Relaxed point defects in CdZn4Te5 (I-4)

Each is one defect in a periodic cell, named by the atoms that it adds and removes. Nearby atoms may have rearranged, and its site needn't be the most stable one. Unless it was free, the lattice is the bulk crystal's, which may come from another functional.

One interstitial Cd atom (Cd11Te50Zn40, charge +2), relaxed in r2SCAN:
101
Lattice="-9.7955 9.7955 6.2074 4.8978 14.6933 3.1037 -9.7955 0 -12.4148" pbc="T T T"
Zn -10.596 2.882 -9.499
Zn -8.8 6.822 -9.316
Zn -6.844 10.759 -9.319
Te -10.817 7.76 -7.875
Te -8.765 11.833 -7.862
Te -8.755 2.039 -7.847
Te -4.922 9.802 -7.751
Te -6.945 5.933 -7.663
Te -6.953 15.694 -7.689
Zn -7.859 3.931 -6.214
Zn -11.598 5.895 -6.22
Zn -5.885 7.864 -6.207
Zn -15.688 7.982 -6.201
Cd -9.779 9.789 -6.206
Zn -13.718 11.734 -6.199
Zn -3.945 11.719 -6.208
Zn -7.866 13.689 -6.217
Zn -11.729 15.649 -6.209
Te -5.937 12.644 -4.751
Te -13.664 16.72 -4.763
Te -5.944 2.856 -4.741
Te -3.886 6.946 -4.726
Te -13.596 7.008 -4.694
Te -15.721 12.655 -4.747
Te -9.804 14.664 -4.673
Te -9.771 4.885 -4.638
Te -7.744 8.762 -4.56
Te -11.834 10.833 -4.561
Te -7.684 18.499 -4.617
Te -11.911 20.68 -4.63
Te -2.087 10.847 -4.538
Cd -4.911 4.881 -3.083
Zn -8.804 6.837 -3.108
Zn -2.982 8.818 -3.084
Zn -16.605 10.787 -3.112
Zn -6.821 10.772 -3.105
Zn -10.76 12.765 -3.085
Zn -0.982 12.766 -3.069
Cd -14.709 14.698 -3.094
Cd -4.902 14.679 -3.111
Zn -8.797 16.497 -3.091
Zn -12.886 18.6 -3.124
Cd -9.803 19.589 -3.103
Zn -12.682 8.993 -2.913
Te -8.755 11.838 -1.651
Te -10.803 7.743 -1.618
Te -1.035 7.754 -1.648
Te -4.902 9.799 -1.554
Te -10.889 17.47 -1.595
Te -2.855 3.852 -1.463
Te -6.95 5.932 -1.455
Te -14.72 9.809 -1.516
Te -12.659 13.646 -1.46
Te -2.866 13.659 -1.456
Te -6.928 15.715 -1.44
Te -12.659 23.459 -1.441
Zn -1.923 5.864 -0.038
Zn -5.881 7.878 -0.025
Cd -9.801 9.833 0.007
Cd -0.007 9.796 0
Zn -13.73 11.729 0.041
Zn -3.93 11.719 -0.002
Zn -7.868 13.697 -0.002
Zn 1.901 13.725 -0.01
Zn -1.926 15.661 -0.003
Zn -5.853 17.655 0.005
Zn -11.806 15.491 0.187
Cd -9.803 19.59 0.152
Te -3.841 6.977 1.421
Te 0.018 4.919 1.517
Te -5.929 12.65 1.456
Te -0.008 14.683 1.548
Te -3.857 16.729 1.455
Te -7.735 8.79 1.632
Te 2.037 8.757 1.642
Te -2.048 10.834 1.638
Te -9.769 14.664 1.586
Te -11.841 10.825 1.65
Te -7.723 18.524 1.666
Cd -4.892 4.896 2.935
Zn -2.959 8.834 3.089
Zn -6.814 10.797 3.109
Zn -10.769 12.74 3.127
Zn -0.975 12.765 3.099
Cd -4.888 14.688 3.101
Zn -8.825 16.602 3.142
Zn 0.975 16.605 3.078
Zn -2.98 18.616 3.08
Zn -6.847 20.568 3.105
Te -1.054 17.501 4.534
Te -4.877 9.812 4.642
Te -8.75 11.835 4.569
Te -4.918 19.557 4.632
Te -8.763 21.631 4.565
Te -2.848 13.648 4.75
Te -6.924 15.726 4.748
Zn -4.11 21.613 6.017
Cd -9.78 9.788 6.186
Zn -7.845 13.718 6.186
Zn -5.888 17.661 6.221
Te -5.952 22.443 7.668

One Zn vacancy (Cd10Te50Zn39, charge -2), relaxed in r2SCAN:
99
Lattice="-9.7955 9.7955 6.2074 4.8978 14.6933 3.1037 -9.7955 0 -12.4148" pbc="T T T"
Zn -10.752 3.071 -9.365
Zn -8.884 6.74 -9.361
Zn -6.83 10.764 -9.339
Te -8.753 2.05 -7.879
Te -10.835 7.753 -7.85
Te -8.756 11.844 -7.856
Te -4.9 9.792 -7.769
Te -6.941 5.926 -7.696
Te -6.92 15.74 -7.673
Zn -7.867 3.925 -6.238
Zn -11.731 5.871 -6.214
Zn -15.693 7.9 -6.212
Zn -5.875 7.854 -6.228
Cd -9.802 9.799 -6.215
Zn -3.926 11.732 -6.225
Zn -7.858 13.743 -6.228
Zn -11.748 15.664 -6.211
Zn -13.793 11.752 -6.125
Te -15.851 12.681 -4.852
Te -3.86 6.934 -4.757
Te -13.67 6.952 -4.755
Te -13.687 16.722 -4.76
Te -5.936 2.848 -4.75
Te -9.796 4.889 -4.664
Te -5.932 12.654 -4.746
Te -9.797 14.69 -4.664
Te -7.747 8.759 -4.569
Te -11.834 10.833 -4.56
Te -2.054 10.824 -4.564
Te -7.758 18.548 -4.558
Te -11.851 20.621 -4.559
Zn -16.551 10.841 -3.167
Cd -14.74 14.594 -3.185
Cd -4.87 4.878 -3.094
Zn -8.82 6.816 -3.11
Zn -12.772 8.829 -3.105
Zn -2.958 8.801 -3.095
Zn -6.825 10.773 -3.102
Zn -10.77 12.771 -3.095
Zn -0.967 12.761 -3.1
Cd -4.887 14.723 -3.118
Zn -8.829 16.615 -3.104
Zn -12.782 18.587 -3.129
Te -10.827 7.749 -1.649
Te -1.029 7.727 -1.643
Te -4.895 9.793 -1.553
Te -8.753 11.848 -1.637
Te -10.835 17.543 -1.644
Te -2.821 3.863 -1.457
Te -6.934 5.925 -1.466
Te -14.697 9.787 -1.548
Te -12.662 13.668 -1.471
Te -2.856 13.652 -1.458
Te -6.942 15.724 -1.457
Te -12.667 23.473 -1.461
Zn -5.872 7.872 0.011
Cd -9.801 9.801 0.007
Cd 0.004 9.761 0.015
Zn -13.717 11.723 -0.01
Zn -3.941 11.724 0.02
Zn -7.861 13.72 0.034
Zn 1.93 13.724 -0.004
Zn -11.697 15.647 0.006
Zn -1.926 15.663 0.007
Zn -5.87 17.664 0.014
Cd -9.79 19.595 -0.001
Zn -1.852 5.843 0.082
Te 0.099 4.841 1.475
Te -3.861 6.943 1.453
Te -5.921 12.657 1.483
Te -3.866 16.722 1.469
Te -7.748 8.766 1.643
Te -11.848 10.836 1.645
Te -9.785 14.697 1.571
Te 0 14.69 1.561
Te 2.049 8.738 1.656
Te -2.046 10.827 1.652
Te -7.753 18.551 1.65
Cd -4.9 4.904 3.103
Zn -2.995 8.821 3.116
Zn -6.914 10.801 3.149
Zn -0.995 12.775 3.127
Zn 0.993 16.634 3.106
Zn -2.984 18.617 3.102
Zn -6.818 20.559 3.107
Zn -10.675 12.707 3.153
Cd -4.99 14.751 3.184
Zn -8.723 16.585 3.182
Te -8.679 11.979 4.636
Te -1.036 17.544 4.561
Te -8.76 21.622 4.573
Te -4.909 9.811 4.653
Te -4.897 19.59 4.661
Te -2.878 13.653 4.754
Te -7.009 15.61 4.87
Cd -9.748 9.898 6.123
Zn -5.922 17.601 6.127
Zn -3.931 21.527 6.201
Te -5.926 22.461 7.673

One Cd vacancy (Cd9Te50Zn40, charge -2), relaxed in r2SCAN:
99
Lattice="-9.7955 9.7955 6.2074 4.8978 14.6933 3.1037 -9.7955 0 -12.4148" pbc="T T T"
Te -9.788 4.879 -10.869
Zn -10.818 2.876 -9.394
Zn -6.763 10.869 -9.402
Zn -8.823 6.819 -9.332
Te -8.761 2.04 -7.877
Te -10.831 7.752 -7.854
Te -8.735 11.851 -7.863
Te -4.894 9.815 -7.768
Te -6.753 15.633 -7.817
Te -6.94 5.934 -7.666
Zn -3.872 11.825 -6.292
Zn -7.819 13.825 -6.293
Zn -7.889 3.909 -6.227
Zn -11.737 5.864 -6.217
Zn -5.869 7.894 -6.225
Cd -9.791 9.822 -6.228
Zn -13.746 11.715 -6.21
Zn -11.704 15.677 -6.213
Cd -9.812 19.589 -6.193
Zn -15.771 7.926 -6.134
Te -5.943 2.854 -4.75
Te -3.86 6.946 -4.755
Te -13.675 6.952 -4.767
Te -15.75 12.631 -4.756
Te -5.928 12.657 -4.776
Te -9.805 4.891 -4.652
Te -9.781 14.685 -4.67
Te -13.654 16.735 -4.749
Te -7.756 8.763 -4.563
Te -11.843 10.826 -4.569
Te -2.057 10.847 -4.574
Te -7.741 18.541 -4.579
Te -11.852 20.643 -4.561
Zn -16.669 10.661 -3.184
Cd -4.879 4.891 -3.09
Zn -8.827 6.825 -3.103
Zn -12.781 8.815 -3.11
Zn -2.968 8.841 -3.113
Zn -6.812 10.798 -3.13
Zn -10.768 12.773 -3.113
Zn -0.96 12.762 -3.097
Cd -14.702 14.675 -3.123
Cd -4.896 14.695 -3.135
Zn -8.826 16.616 -3.117
Zn -12.769 18.637 -3.111
Te -10.831 7.756 -1.639
Te -1.039 7.756 -1.641
Te -14.707 9.789 -1.563
Te -4.906 9.797 -1.554
Te -8.76 11.833 -1.646
Te -10.83 17.543 -1.642
Te -12.838 23.548 -1.614
Te -2.841 3.846 -1.45
Te -6.944 5.933 -1.457
Te -12.65 13.649 -1.454
Te -2.859 13.656 -1.455
Te -6.941 15.721 -1.466
Zn -1.914 5.854 0.001
Zn -5.885 7.883 0.023
Cd -9.797 9.798 0.034
Cd 0.015 9.805 0.004
Zn -13.715 11.69 0.011
Zn -3.941 11.722 0.015
Zn -7.866 13.714 0.005
Zn -11.699 15.654 0.008
Zn -1.908 15.657 0.017
Zn -5.877 17.657 0.013
Cd -9.799 19.605 -0.001
Zn 2.029 13.672 0.077
Te -3.858 6.938 1.457
Te -5.948 12.633 1.477
Te -3.861 16.735 1.469
Te -2.045 10.829 1.649
Te -9.788 14.67 1.57
Te 0.021 14.688 1.559
Te -7.754 8.764 1.665
Te 2.059 8.774 1.656
Te -11.839 10.83 1.667
Te -7.758 18.548 1.652
Zn -2.992 8.826 3.112
Zn -0.954 12.773 3.114
Cd -4.911 14.684 3.113
Zn -8.823 16.601 3.123
Zn -2.977 18.62 3.125
Zn -6.821 20.561 3.113
Zn -6.934 10.822 3.184
Zn -10.668 12.712 3.191
Zn 1.075 16.566 3.186
Te -1.015 17.539 4.552
Te -8.743 21.648 4.576
Te -4.92 9.794 4.655
Te -8.862 11.64 4.713
Te -4.897 19.601 4.676
Te -2.852 13.656 4.754
Te -6.951 15.701 4.764
Zn -7.929 13.607 6.119
Zn -5.877 17.659 6.206
Zn -4.027 21.573 6.289
Te -5.834 22.639 7.816
